Relaxed point defects in CmAl4 (Imma)

Each is one defect in a periodic cell, named by the atoms that it adds and removes. Nearby atoms may have rearranged, and its site needn't be the most stable one. Unless it was free, the lattice is the bulk crystal's, which may come from another functional.

One interstitial H atom (Al16Cm4H), relaxed in r2SCAN with the lattice free:
21
Lattice="-2.2079 -9.505 6.8243 6.6375 15.8386 -6.8243 -0.0276 25.3528 -13.6485" pbc="T T T"
Al 4.375 28.615 -13.596
Cm 2.156 26.942 -12.078
Al 2.102 23.761 -12.037
Al 4.395 25.105 -10.996
Al -0.036 22.42 -10.888
Al 2.149 18.843 -9.475
Al 2.178 22.365 -9.475
Al -0.051 17.437 -8.39
Cm 4.486 20.604 -8.318
Al 2.167 16.16 -6.901
Al 6.603 15.756 -6.772
Cm -0.045 11.099 -5.261
Al 4.447 14.276 -5.213
Al 2.153 12.932 -4.171
Al 2.155 9.283 -4.064
Al -0.057 6.656 -2.763
Al 4.411 9.2 -2.763
Cm 2.076 4.757 -1.494
Al 2.177 7.928 -1.54
H -0.038 4.761 -0.422
Al -0.034 2.867 -0.076
